Relaxed structures from a DFT study of these cases:
- HfCl4 adsorbed on a full inhibitor layer of diethyl sulfide (bound by Et2S → C4H9S* + ½ H2; 2.7 per nm²) on bare Cu(111)
- the reaction HfCl4 → HfCl3* + Cl* at a full inhibitor layer of diethyl sulfide (bound by Et2S → C4H9S* + ½ H2; 2.7 per nm²) on bare Cu(111)
- HfCl4 adsorbed on a full inhibitor layer of diethyl sulfide (bound by Et2S → C4H9S* + ½ H2; 2.7 per nm²), less one molecule per cell, on bare Cu(111)
- the reaction HfCl4 → HfCl3* + Cl* at a full inhibitor layer of diethyl sulfide (bound by Et2S → C4H9S* + ½ H2; 2.7 per nm²), less one molecule per cell, on bare Cu(111)

They can include metastable forms and reference structures, such as a clean host or a free molecule. Learned potentials proposed many of the starting structures, and made any amorphous part.

A slab (C16Cl4Cu108H36HfS4), relaxed in r2SCAN+rVV10 with the first 54 atoms held:
169
Lattice="13.0813 0 0 -6.5407 11.3288 0 0 0 27.5" pbc="T T F"
Cu 2.907 0 6
Cu 7.267 0 6
Cu 11.628 0 6
Cu 0.727 1.259 6
Cu 5.087 1.259 6
Cu 9.448 1.259 6
Cu -1.454 2.518 6
Cu 2.907 2.518 6
Cu 7.267 2.518 6
Cu 0.727 3.776 6
Cu 5.087 3.776 6
Cu 9.448 3.776 6
Cu -1.454 5.035 6
Cu 2.907 5.035 6
Cu 7.267 5.035 6
Cu -3.634 6.294 6
Cu 0.727 6.294 6
Cu 5.087 6.294 6
Cu -1.454 7.553 6
Cu 2.907 7.553 6
Cu 7.267 7.553 6
Cu -3.634 8.811 6
Cu 0.727 8.811 6
Cu 5.087 8.811 6
Cu -5.814 10.07 6
Cu -1.453 10.07 6
Cu 2.907 10.07 6
Cu 1.454 0 8.055
Cu 5.814 0 8.055
Cu 10.174 0 8.055
Cu -0.727 1.259 8.055
Cu 3.634 1.259 8.055
Cu 7.994 1.259 8.055
Cu 1.454 2.518 8.055
Cu 5.814 2.518 8.055
Cu 10.174 2.518 8.055
Cu -0.727 3.776 8.055
Cu 3.634 3.776 8.055
Cu 7.994 3.776 8.055
Cu -2.907 5.035 8.055
Cu 1.454 5.035 8.055
Cu 5.814 5.035 8.055
Cu -0.727 6.294 8.055
Cu 3.634 6.294 8.055
Cu 7.994 6.294 8.055
Cu -2.907 7.553 8.055
Cu 1.454 7.553 8.055
Cu 5.814 7.553 8.055
Cu -5.087 8.811 8.055
Cu -0.727 8.811 8.055
Cu 3.634 8.811 8.055
Cu -2.907 10.07 8.055
Cu 1.454 10.07 8.055
Cu 5.814 10.07 8.055
Cu -0.001 0.008 10.105
Cu 2.161 1.248 10.099
Cu 6.54 1.248 10.07
Cu 10.895 1.248 10.078
Cu 0.015 2.517 10.147
Cu 4.352 2.501 10.076
Cu 8.721 2.516 10.084
Cu 2.157 3.76 10.107
Cu 6.548 3.784 10.117
Cu 10.877 3.766 10.102
Cu 0.001 4.995 10.109
Cu 4.349 5.02 10.082
Cu 8.707 5.007 10.135
Cu -2.182 6.293 10.115
Cu 2.166 6.276 10.075
Cu 6.541 6.263 10.114
Cu -0.035 7.531 10.103
Cu 8.711 7.541 10.086
Cu 4.361 7.553 10.101
Cu 2.182 8.814 10.097
Cu 6.503 8.799 10.095
Cu 4.347 10.037 10.133
Cu -4.373 10.05 10.083
Cu -0.021 10.058 10.09
Cu -2.171 11.293 10.113
Cu 2.183 11.299 10.106
Cu -2.173 8.802 10.162
Cu 7.246 0.014 12.088
Cu 11.611 0.009 12.094
Cu 9.442 1.243 12.092
Cu 5.088 1.262 12.099
Cu 2.945 2.5 12.093
Cu 7.244 2.486 12.085
Cu 11.611 2.492 12.096
Cu 5.074 3.762 12.115
Cu -1.455 5.011 12.104
Cu 2.913 5.029 12.107
Cu 0.715 6.29 12.1
Cu 5.052 6.263 12.106
Cu 9.442 6.295 12.1
Cu 2.872 7.508 12.083
Cu 7.248 7.538 12.085
Cu -3.682 8.804 12.123
Cu 0.709 8.783 12.056
Cu 7.236 10.051 12.085
Cu -3.628 11.296 12.077
Cu 0.703 1.206 12.223
Cu 9.451 3.74 12.219
Cu 2.853 10.082 12.228
Cu 0.756 3.816 12.305
Cu 7.217 5.049 12.279
Cu -1.489 7.502 12.282
Cu 5.082 8.766 12.267
Cu -1.437 10.066 12.293
C 9.051 3.588 14.171
C -1.011 9.835 14.248
S 1.408 1.789 14.301
H 8.376 2.744 14.339
C 1.004 3.548 14.295
C 4.818 8.883 14.25
S 3.124 9.514 14.419
H 0.073 9.779 14.406
S 8.043 5.059 14.475
H 5.31 3.732 14.632
H 0.755 7.512 14.591
H 5.463 9.7 14.588
H 5.34 0.563 14.746
H -0.014 3.641 14.688
S -1.512 8.111 14.708
H 8.066 0.585 14.781
H 10.822 2.566 14.779
H 3.024 4.143 14.796
H 4.384 6.821 14.777
Cl -4.655 8.994 14.837
H -2.138 4.318 14.927
H 1.847 5.439 14.911
H 10.581 0.31 14.974
H 6.07 7.309 14.968
C 10.271 3.469 15.063
C 1.999 4.373 15.098
C 5.037 7.64 15.094
C -1.582 10.938 15.125
H -2.67 10.995 15.062
H 6.468 2.523 15.185
C 0.017 7.389 15.393
H -6.153 11.3 15.409
C 5.949 3.439 15.472
H -0.206 6.324 15.478
C 3.337 10.981 15.492
C 8.551 0.343 15.734
C 0.515 1.014 15.709
H -0.471 1.483 15.746
C 6.907 4.55 15.834
H 10.026 3.403 16.131
H 6.378 5.461 16.114
H 1.918 4.202 16.18
H 4.872 7.823 16.165
H -1.298 10.847 16.178
H 8.706 1.275 16.282
H 5.305 3.204 16.325
H 1.329 11.048 16.314
H 3.792 10.628 16.421
Hf -3.526 7.902 16.635
H 0.621 9.067 16.61
H 7.56 4.283 16.67
C 0.498 7.987 16.696
H 2.267 0.702 16.936
H 1.477 7.564 16.938
C 1.268 1.134 17.019
Cl -2.367 5.953 17.245
H 1.369 2.176 17.325
H -0.184 7.776 17.517
H 0.736 0.599 17.81
Cl 7.573 7.371 17.766
Cl -2.729 9.52 18.076

A slab (C12Cl4Cu108H27HfS3), relaxed in r2SCAN+rVV10 with the first 54 atoms held:
155
Lattice="13.0813 0 0 -6.5407 11.3288 0 0 0 25" pbc="T T F"
Cu 2.907 0 6
Cu 7.267 0 6
Cu 11.628 0 6
Cu 0.727 1.259 6
Cu 5.087 1.259 6
Cu 9.448 1.259 6
Cu -1.454 2.518 6
Cu 2.907 2.518 6
Cu 7.267 2.518 6
Cu 0.727 3.776 6
Cu 5.087 3.776 6
Cu 9.448 3.776 6
Cu -1.454 5.035 6
Cu 2.907 5.035 6
Cu 7.267 5.035 6
Cu -3.634 6.294 6
Cu 0.727 6.294 6
Cu 5.087 6.294 6
Cu -1.454 7.553 6
Cu 2.907 7.553 6
Cu 7.267 7.553 6
Cu -3.634 8.811 6
Cu 0.727 8.811 6
Cu 5.087 8.811 6
Cu -5.814 10.07 6
Cu -1.453 10.07 6
Cu 2.907 10.07 6
Cu 1.454 0 8.056
Cu 5.814 0 8.056
Cu 10.174 0 8.056
Cu -0.727 1.259 8.056
Cu 3.634 1.259 8.056
Cu 7.994 1.259 8.056
Cu 1.454 2.518 8.056
Cu 5.814 2.518 8.056
Cu 10.174 2.518 8.056
Cu -0.727 3.776 8.056
Cu 3.634 3.776 8.056
Cu 7.994 3.776 8.056
Cu -2.907 5.035 8.056
Cu 1.454 5.035 8.056
Cu 5.814 5.035 8.056
Cu -0.727 6.294 8.056
Cu 3.634 6.294 8.056
Cu 7.994 6.294 8.056
Cu -2.907 7.553 8.056
Cu 1.454 7.553 8.056
Cu 5.814 7.553 8.056
Cu -5.087 8.811 8.056
Cu -0.727 8.811 8.056
Cu 3.634 8.811 8.056
Cu -2.907 10.07 8.056
Cu 1.454 10.07 8.056
Cu 5.814 10.07 8.056
Cu 2.161 1.247 10.103
Cu 6.529 1.247 10.081
Cu 10.894 1.235 10.093
Cu 0.007 2.49 10.109
Cu 4.349 2.501 10.073
Cu 8.711 2.503 10.081
Cu 10.876 3.748 10.1
Cu 2.179 3.785 10.088
Cu 6.534 3.78 10.116
Cu -0.014 5.009 10.078
Cu 4.332 5.023 10.119
Cu 8.717 4.995 10.143
Cu -2.202 6.277 10.131
Cu 2.174 6.267 10.106
Cu 6.538 6.272 10.092
Cu -0.032 7.524 10.102
Cu 8.722 7.527 10.111
Cu 4.361 7.567 10.118
Cu -2.176 8.798 10.147
Cu 2.172 8.807 10.095
Cu 6.512 8.804 10.086
Cu -4.359 10.039 10.099
Cu 4.336 10.047 10.123
Cu -0.028 10.055 10.095
Cu -6.535 11.327 10.112
Cu -2.18 11.306 10.104
Cu 2.169 11.293 10.106
Cu 2.906 -0.001 12.102
Cu 7.238 0.02 12.105
Cu 9.449 1.209 12.092
Cu 5.063 1.292 12.121
Cu -1.424 2.466 12.115
Cu 2.906 2.533 12.106
Cu 7.239 2.486 12.099
Cu 0.74 3.757 12.133
Cu 5.065 3.757 12.137
Cu -1.425 4.957 12.105
Cu 0.701 6.253 12.113
Cu 5.057 6.305 12.094
Cu 2.879 7.532 12.087
Cu 7.232 7.561 12.08
Cu 0.701 8.772 12.067
Cu -5.795 10.059 12.097
Cu 5.104 11.325 12.103
Cu 9.475 3.634 12.201
Cu 7.176 5.041 12.193
Cu 9.44 6.263 12.166
Cu -1.45 7.465 12.209
Cu -3.675 8.806 12.164
Cu -1.44 10.132 12.225
Cu 2.819 10.059 12.218
Cu 0.755 1.258 12.282
Cu 2.895 5.017 12.26
Cu 5.101 8.836 12.26
S 8.454 5.304 14.064
C 4.979 9.609 14.13
C 9.134 3.66 14.193
S -2.167 8.268 14.205
C -1.274 9.816 14.195
H 5.301 10.658 14.225
H -0.227 9.588 14.42
S 3.195 9.666 14.439
H 8.332 2.986 14.505
Hf 1.951 3.333 14.618
Cl 2.87 5.661 14.592
H 7.589 0.386 14.72
Cl 0.934 1.072 14.732
H 10.069 0.658 14.838
H -1.97 4.298 14.765
H 10.815 2.604 15.043
H 6.804 8.851 14.95
H -2.895 11.035 14.957
H 5.231 0.452 15.06
C 10.347 3.591 15.091
H 5.444 7.721 15.091
H 5.716 5.223 15.226
H 0.42 7.226 15.215
C 5.731 8.772 15.154
C -1.84 10.833 15.16
C 3.026 11.206 15.417
H -1.939 6.316 15.53
H 7.582 6.896 15.577
C 8.116 0.227 15.667
C 7.74 5.823 15.683
C -1.676 7.353 15.742
Cl 3.843 2.677 15.829
C 6.471 5.064 15.999
H 10.119 3.793 16.147
H 6.654 3.99 16.065
C -0.207 7.513 16.062
H 8.048 1.151 16.245
Cl 0.346 4.075 16.169
H 5.554 9.117 16.181
H -1.753 10.51 16.207
H 1.059 10.772 16.223
H 0.033 8.54 16.341
H 3.575 11.045 16.348
H 8.529 5.663 16.422
H -2.318 7.723 16.545
H 0.058 6.866 16.899
H 6.055 5.391 16.955

A slab (C12Cl4Cu108H27HfS3), relaxed in r2SCAN+rVV10 with the first 54 atoms held:
155
Lattice="13.0813 0 0 -6.5407 11.3288 0 0 0 25" pbc="T T F"
Cu 2.907 0 6
Cu 7.267 0 6
Cu 11.628 0 6
Cu 0.727 1.259 6
Cu 5.087 1.259 6
Cu 9.448 1.259 6
Cu -1.454 2.518 6
Cu 2.907 2.518 6
Cu 7.267 2.518 6
Cu 0.727 3.776 6
Cu 5.087 3.776 6
Cu 9.448 3.776 6
Cu -1.454 5.035 6
Cu 2.907 5.035 6
Cu 7.267 5.035 6
Cu -3.634 6.294 6
Cu 0.727 6.294 6
Cu 5.087 6.294 6
Cu -1.454 7.553 6
Cu 2.907 7.553 6
Cu 7.267 7.553 6
Cu -3.634 8.811 6
Cu 0.727 8.811 6
Cu 5.087 8.811 6
Cu -5.814 10.07 6
Cu -1.453 10.07 6
Cu 2.907 10.07 6
Cu 1.454 0 8.056
Cu 5.814 0 8.056
Cu 10.174 0 8.056
Cu -0.727 1.259 8.056
Cu 3.634 1.259 8.056
Cu 7.994 1.259 8.056
Cu 1.454 2.518 8.056
Cu 5.814 2.518 8.056
Cu 10.174 2.518 8.056
Cu -0.727 3.776 8.056
Cu 3.634 3.776 8.056
Cu 7.994 3.776 8.056
Cu -2.907 5.035 8.056
Cu 1.454 5.035 8.056
Cu 5.814 5.035 8.056
Cu -0.727 6.294 8.056
Cu 3.634 6.294 8.056
Cu 7.994 6.294 8.056
Cu -2.907 7.553 8.056
Cu 1.454 7.553 8.056
Cu 5.814 7.553 8.056
Cu -5.087 8.811 8.056
Cu -0.727 8.811 8.056
Cu 3.634 8.811 8.056
Cu -2.907 10.07 8.056
Cu 1.454 10.07 8.056
Cu 5.814 10.07 8.056
Cu 6.535 1.248 10.08
Cu 10.89 1.247 10.081
Cu 2.16 1.25 10.097
Cu -0.001 2.492 10.101
Cu 4.346 2.503 10.07
Cu 8.713 2.511 10.085
Cu 2.179 3.786 10.085
Cu 6.534 3.78 10.11
Cu 10.868 3.76 10.107
Cu -0.011 5.013 10.076
Cu 4.331 5.023 10.112
Cu 8.706 4.996 10.123
Cu -2.183 6.283 10.096
Cu 2.176 6.27 10.104
Cu 6.542 6.27 10.095
Cu -0.024 7.534 10.103
Cu 8.721 7.547 10.097
Cu 4.364 7.563 10.11
Cu -2.175 8.808 10.148
Cu 2.178 8.813 10.098
Cu 6.518 8.802 10.084
Cu -4.356 10.04 10.112
Cu 4.35 10.043 10.122
Cu -0.015 10.063 10.084
Cu -6.533 11.328 10.104
Cu -2.176 11.31 10.103
Cu 2.184 11.297 10.114
Cu 2.911 0.008 12.092
Cu 7.266 0.024 12.103
Cu 11.63 0.021 12.076
Cu 9.455 1.248 12.1
Cu 5.069 1.299 12.116
Cu 2.899 2.531 12.113
Cu 7.246 2.488 12.092
Cu 11.638 2.495 12.114
Cu 0.725 3.755 12.115
Cu 5.061 3.756 12.117
Cu -1.441 4.975 12.112
Cu 0.704 6.257 12.111
Cu 5.056 6.288 12.085
Cu 9.442 6.251 12.073
Cu 2.883 7.535 12.085
Cu 7.259 7.543 12.083
Cu 0.713 8.787 12.071
Cu 7.265 10.065 12.097
Cu 7.203 5.051 12.209
Cu -1.451 7.456 12.19
Cu -3.684 8.804 12.2
Cu 5.134 8.8 12.242
Cu -1.395 10.149 12.208
Cu 2.871 10.078 12.236
Cu 0.739 1.26 12.266
Cu 9.445 3.712 12.252
Cu 2.887 5.014 12.262
S -2.32 8.397 14.065
C 8.918 3.534 14.188
C 5.102 9.224 14.2
C -1.246 9.813 14.19
H 8.285 2.664 14.398
S 7.827 4.968 14.39
S 3.324 9.499 14.401
H 5.571 10.193 14.399
H -0.254 9.452 14.478
Hf 1.839 3.232 14.616
Cl 2.782 5.538 14.634
Cl 0.86 0.945 14.691
H 7.859 0.301 14.76
H 10.76 2.699 14.93
H 6.118 3.4 14.923
H -2.333 4.442 14.913
H -2.783 11.177 14.868
H 10.365 0.425 15.021
H 5.396 0.456 15.039
H 5.161 7.203 14.982
H 6.72 8.039 14.971
C 10.123 3.57 15.109
C 5.646 8.166 15.146
C -1.761 10.887 15.121
H 5.637 5.05 15.286
C 6.447 4.326 15.402
H -2.901 6.586 15.465
H -0.354 6.768 15.514
C 3.237 10.964 15.498
C 8.339 0.053 15.714
C -2.375 7.517 15.686
Cl 3.615 2.535 15.983
Cl 0.163 3.967 16.079
H 9.849 3.581 16.172
C -0.982 7.3 16.232
H 5.505 8.443 16.199
H -1.752 10.573 16.174
H 1.217 10.59 16.191
H -3.002 8.12 16.347
H 8.296 0.938 16.353
H 3.723 10.677 16.434
H -0.5 8.248 16.476
C 6.831 4.123 16.853
H 7.631 3.388 16.952
H -1.027 6.7 17.143
H 7.167 5.057 17.307
H 5.966 3.758 17.41

A slab (C12Cu108H27S3), relaxed in r2SCAN+rVV10 with the first 54 atoms held:
150
Lattice="13.0813 0 0 -6.5407 11.3288 0 0 0 25" pbc="T T F"
Cu 2.907 0 6
Cu 7.267 0 6
Cu 11.628 0 6
Cu 0.727 1.259 6
Cu 5.087 1.259 6
Cu 9.448 1.259 6
Cu -1.454 2.518 6
Cu 2.907 2.518 6
Cu 7.267 2.518 6
Cu 0.727 3.776 6
Cu 5.087 3.776 6
Cu 9.448 3.776 6
Cu -1.454 5.035 6
Cu 2.907 5.035 6
Cu 7.267 5.035 6
Cu -3.634 6.294 6
Cu 0.727 6.294 6
Cu 5.087 6.294 6
Cu -1.454 7.553 6
Cu 2.907 7.553 6
Cu 7.267 7.553 6
Cu -3.634 8.811 6
Cu 0.727 8.811 6
Cu 5.087 8.811 6
Cu -5.814 10.07 6
Cu -1.453 10.07 6
Cu 2.907 10.07 6
Cu 1.454 0 8.056
Cu 5.814 0 8.056
Cu 10.174 0 8.056
Cu -0.727 1.259 8.056
Cu 3.634 1.259 8.056
Cu 7.994 1.259 8.056
Cu 1.454 2.518 8.056
Cu 5.814 2.518 8.056
Cu 10.174 2.518 8.056
Cu -0.727 3.776 8.056
Cu 3.634 3.776 8.056
Cu 7.994 3.776 8.056
Cu -2.907 5.035 8.056
Cu 1.454 5.035 8.056
Cu 5.814 5.035 8.056
Cu -0.727 6.294 8.056
Cu 3.634 6.294 8.056
Cu 7.994 6.294 8.056
Cu -2.907 7.553 8.056
Cu 1.454 7.553 8.056
Cu 5.814 7.553 8.056
Cu -5.087 8.811 8.056
Cu -0.727 8.811 8.056
Cu 3.634 8.811 8.056
Cu -2.907 10.07 8.056
Cu 1.454 10.07 8.056
Cu 5.814 10.07 8.056
Cu 2.175 1.247 10.083
Cu 6.534 1.246 10.077
Cu 10.893 1.247 10.085
Cu -0.006 2.51 10.088
Cu 4.348 2.507 10.083
Cu 8.717 2.514 10.094
Cu 2.171 3.767 10.09
Cu 6.536 3.784 10.116
Cu 10.871 3.758 10.108
Cu -0.007 5.016 10.085
Cu 4.347 5.028 10.087
Cu 8.705 4.996 10.138
Cu -2.185 6.286 10.103
Cu 2.173 6.284 10.082
Cu 6.541 6.269 10.113
Cu -0.026 7.532 10.108
Cu 8.721 7.543 10.102
Cu 4.367 7.564 10.118
Cu 2.185 8.812 10.104
Cu 6.515 8.804 10.1
Cu -4.357 10.039 10.112
Cu 4.35 10.045 10.139
Cu -0.017 10.06 10.097
Cu -2.178 11.305 10.108
Cu 2.182 11.297 10.114
Cu 6.539 11.314 10.082
Cu -2.175 8.811 10.153
Cu 2.886 0.012 12.11
Cu 7.266 0.026 12.109
Cu 11.648 0.023 12.097
Cu 9.46 1.242 12.102
Cu 0.735 1.255 12.133
Cu 5.07 1.297 12.114
Cu -1.421 2.485 12.124
Cu 2.89 2.511 12.129
Cu 7.239 2.491 12.086
Cu 0.729 3.753 12.137
Cu 5.046 3.768 12.123
Cu -1.433 4.989 12.107
Cu 2.885 5.01 12.137
Cu 0.728 6.251 12.127
Cu 5.041 6.269 12.113
Cu 9.44 6.257 12.09
Cu 2.88 7.503 12.104
Cu 7.248 7.544 12.091
Cu 0.719 8.78 12.073
Cu -5.819 10.08 12.118
Cu 7.202 5.033 12.247
Cu -1.447 7.476 12.2
Cu -3.69 8.805 12.195
Cu 2.866 10.075 12.232
Cu -1.41 10.162 12.232
Cu 9.485 3.707 12.255
Cu 5.115 8.791 12.269
S -2.292 8.395 14.104
C 9.107 3.591 14.223
C 4.983 9.15 14.238
C -1.302 9.876 14.228
H 8.474 2.722 14.43
S 8.047 5.043 14.382
S 3.218 9.514 14.421
H -0.29 9.581 14.522
H 5.5 10.089 14.467
H 5.161 4.005 14.72
H 7.811 0.361 14.767
H -2.125 4.471 14.941
H 4.933 7.101 14.942
H -2.91 11.175 14.877
H 10.319 0.441 14.975
H 10.901 2.723 15.032
H -0.449 6.203 14.978
H 6.52 7.873 15.013
H 5.243 0.514 15.092
H 6.294 2.708 15.099
C 10.3 3.627 15.164
C 5.448 8.039 15.165
C -1.884 10.923 15.159
C 5.857 3.635 15.48
H -2.876 6.612 15.535
C 3.188 11.005 15.488
C -2.122 7.395 15.646
C 8.304 0.137 15.72
C 6.92 4.666 15.79
C -0.725 6.841 15.822
H 0.017 7.639 15.891
H 6.483 5.625 16.073
H 10.007 3.687 16.222
H 5.285 8.277 16.225
H -1.883 10.602 16.21
H 1.175 10.705 16.238
H 8.295 1.047 16.326
H 5.282 3.393 16.378
H 3.686 10.733 16.421
H -2.424 8.052 16.464
H 7.581 4.345 16.6
H -0.667 6.247 16.737

A slab (C12Cl4Cu108H27HfS3), relaxed in r2SCAN+rVV10 with the first 54 atoms held:
155
Lattice="13.0813 0 0 -6.5407 11.3288 0 0 0 25" pbc="T T F"
Cu 2.907 0 6
Cu 7.267 0 6
Cu 11.628 0 6
Cu 0.727 1.259 6
Cu 5.087 1.259 6
Cu 9.448 1.259 6
Cu -1.454 2.518 6
Cu 2.907 2.518 6
Cu 7.267 2.518 6
Cu 0.727 3.776 6
Cu 5.087 3.776 6
Cu 9.448 3.776 6
Cu -1.454 5.035 6
Cu 2.907 5.035 6
Cu 7.267 5.035 6
Cu -3.634 6.294 6
Cu 0.727 6.294 6
Cu 5.087 6.294 6
Cu -1.454 7.553 6
Cu 2.907 7.553 6
Cu 7.267 7.553 6
Cu -3.634 8.811 6
Cu 0.727 8.811 6
Cu 5.087 8.811 6
Cu -5.814 10.07 6
Cu -1.453 10.07 6
Cu 2.907 10.07 6
Cu 1.454 0 8.056
Cu 5.814 0 8.056
Cu 10.174 0 8.056
Cu -0.727 1.259 8.056
Cu 3.634 1.259 8.056
Cu 7.994 1.259 8.056
Cu 1.454 2.518 8.056
Cu 5.814 2.518 8.056
Cu 10.174 2.518 8.056
Cu -0.727 3.776 8.056
Cu 3.634 3.776 8.056
Cu 7.994 3.776 8.056
Cu -2.907 5.035 8.056
Cu 1.454 5.035 8.056
Cu 5.814 5.035 8.056
Cu -0.727 6.294 8.056
Cu 3.634 6.294 8.056
Cu 7.994 6.294 8.056
Cu -2.907 7.553 8.056
Cu 1.454 7.553 8.056
Cu 5.814 7.553 8.056
Cu -5.087 8.811 8.056
Cu -0.727 8.811 8.056
Cu 3.634 8.811 8.056
Cu -2.907 10.07 8.056
Cu 1.454 10.07 8.056
Cu 5.814 10.07 8.056
Cu 2.168 1.24 10.068
Cu 6.528 1.249 10.081
Cu 10.893 1.229 10.1
Cu 0 2.499 10.085
Cu 4.351 2.505 10.066
Cu 8.713 2.509 10.086
Cu 10.872 3.749 10.103
Cu 2.181 3.788 10.081
Cu 6.535 3.783 10.119
Cu -0.011 5.007 10.078
Cu 4.341 5.034 10.125
Cu 8.718 5 10.143
Cu -2.198 6.284 10.135
Cu 2.183 6.277 10.11
Cu 6.52 6.274 10.124
Cu -0.028 7.526 10.103
Cu 8.724 7.527 10.103
Cu 4.361 7.563 10.149
Cu -2.172 8.8 10.149
Cu 2.182 8.792 10.124
Cu 6.511 8.802 10.088
Cu -4.359 10.044 10.094
Cu 4.332 10.048 10.125
Cu -0.026 10.057 10.094
Cu -2.183 11.306 10.107
Cu 2.166 11.294 10.102
Cu 6.536 11.318 10.093
Cu 2.89 0.016 12.124
Cu 7.232 0.024 12.102
Cu 11.661 0.005 12.124
Cu 9.445 1.216 12.088
Cu 5.062 1.286 12.126
Cu -1.414 2.465 12.119
Cu 2.897 2.497 12.078
Cu 7.241 2.486 12.102
Cu 0.724 3.733 12.145
Cu 5.063 3.735 12.126
Cu -1.434 4.964 12.096
Cu 0.69 6.24 12.104
Cu 7.245 7.577 12.08
Cu -3.665 8.823 12.149
Cu 0.689 8.779 12.071
Cu -5.78 10.073 12.097
Cu 0.753 1.261 12.182
Cu 9.48 3.635 12.222
Cu 2.855 4.944 12.239
Cu 7.19 5.021 12.195
Cu 5.08 6.302 12.171
Cu 9.45 6.286 12.162
Cu -1.443 7.482 12.227
Cu 2.847 7.541 12.153
Cu -1.453 10.14 12.223
Cu 2.811 10.072 12.218
Cu 5.117 8.883 12.253
S 8.501 5.363 14.034
Cl 3.604 6.334 14.053
C 5.004 9.818 14.079
H 5.29 10.885 14.136
C 9.234 3.75 14.234
C -1.261 9.891 14.199
S -2.069 8.295 14.261
H -0.201 9.725 14.409
Hf 1.954 2.901 14.505
S 3.228 9.836 14.46
H 8.461 3.07 14.601
H 7.554 0.498 14.732
H 10.014 0.868 14.709
H -1.863 4.457 14.701
H 6.892 9.19 14.881
H 5.159 0.534 15.045
H -2.931 11.034 14.972
H 10.961 2.773 15.084
C 10.479 3.755 15.092
H 5.593 8.005 15.118
C 5.83 9.069 15.119
H 0.643 7.544 15.245
C -1.865 10.891 15.161
Cl 0.948 0.951 15.341
C 9.582 0.095 15.352
H 7.775 7.124 15.421
H 5.909 5.431 15.515
Cl 4.025 3.006 15.584
Cl 0.746 4.551 15.626
C 7.966 6.073 15.647
H -1.609 6.388 15.596
C 8.128 0.386 15.658
C -1.454 7.449 15.794
H 10.28 4.012 16.142
C -0.005 7.76 16.098
H 5.665 9.459 16.132
H 8.043 1.322 16.216
C 6.755 5.355 16.2
H -1.748 10.584 16.21
H 10.184 0.013 16.261
H 8.836 6.017 16.305
H 1.131 10.925 16.257
H 6.962 4.295 16.36
H 0.126 8.805 16.381
H -2.116 7.756 16.607
H 0.334 7.143 16.933
H 6.46 5.788 17.159
